Relaxed point defects in Ti5As6O25 (P-31c)

Each is one defect in a periodic cell, named by the atoms that it adds and removes. Nearby atoms may have rearranged, and its site needn't be the most stable one. Unless it was free, the lattice is the bulk crystal's, which may come from another functional.

One O vacancy (As12O49Ti10), relaxed in HSE06:
71
Lattice="4.3453 7.5262 0 4.3453 -7.5262 0 0 0 -18.0318" pbc="T T T"
O 8.53 -0.008 -17.949
Ti 4.312 2.437 -17.552
O 4.004 -4.097 -17.297
O 5.683 -1.921 -17.298
O 2.932 -1.625 -17.28
O 5.751 2.976 -16.625
O 4.015 0.852 -16.461
O 2.988 3.451 -16.53
Ti 8.509 0.018 -16.173
As 6.566 -2.675 -16.101
As 3.104 -0.481 -16.089
As 2.974 -4.322 -15.889
O 7.7 -1.519 -15.568
O 1.554 0.04 -15.619
O 7.698 1.469 -15.6
O 5.609 -3.003 -14.752
O 3.674 -1.193 -14.665
Ti 4.498 -2.287 -13.408
O 2.936 -2.913 -12.521
O 4.956 -0.826 -12.415
O 5.569 -3.458 -12.294
O 0.92 -1.474 -11.486
O 7.143 0.189 -11.367
O 1.086 1.507 -11.429
As 2.121 -2.621 -11.074
As 5.751 -4.404 -10.95
As 5.582 -0.336 -10.925
Ti 0.179 0.056 -10.85
O 5.718 3.521 -10.552
O 4.68 0.969 -10.46
O 2.996 3.175 -10.473
O 3.061 -1.874 -9.919
O 4.633 -4.082 -9.753
O 5.757 -1.559 -9.82
Ti 4.458 2.574 -9.421
O 0.156 0.018 -9.088
Ti 4.421 -2.502 -8.58
O 3.157 1.619 -8.286
O 5.892 1.945 -8.259
O 4.263 4.124 -8.242
O 3.135 -3.426 -7.561
O 5.91 -3.075 -7.58
O 4.211 -0.873 -7.645
Ti 0.083 0.043 -7.299
As 3.353 0.452 -7.101
As 3.15 4.522 -7.052
As 6.763 2.677 -7.022
O 3.719 -5.931 -6.735
O 7.796 -1.352 -6.716
O 1.779 -0.118 -6.738
O 3.955 1.008 -5.679
O 5.955 2.868 -5.609
O 3.316 3.691 -5.645
Ti 4.319 2.488 -4.433
O 4.844 1.033 -3.353
O 2.728 2.699 -3.404
O 5.244 3.736 -3.386
O 4.957 -6.028 -2.322
O 6.893 -0.239 -2.293
O 0.897 -1.409 -2.236
As 5.309 0.306 -1.921
As 1.918 2.543 -1.948
As 5.522 4.467 -1.916
Ti 8.572 -0.025 -1.688
O 5.565 -3.533 -1.506
O 2.775 -3.229 -1.515
O 4.389 -1.006 -1.528
O 2.802 1.797 -0.757
O 4.42 4.005 -0.757
O 5.508 1.444 -0.716
Ti 4.244 -2.671 -0.422
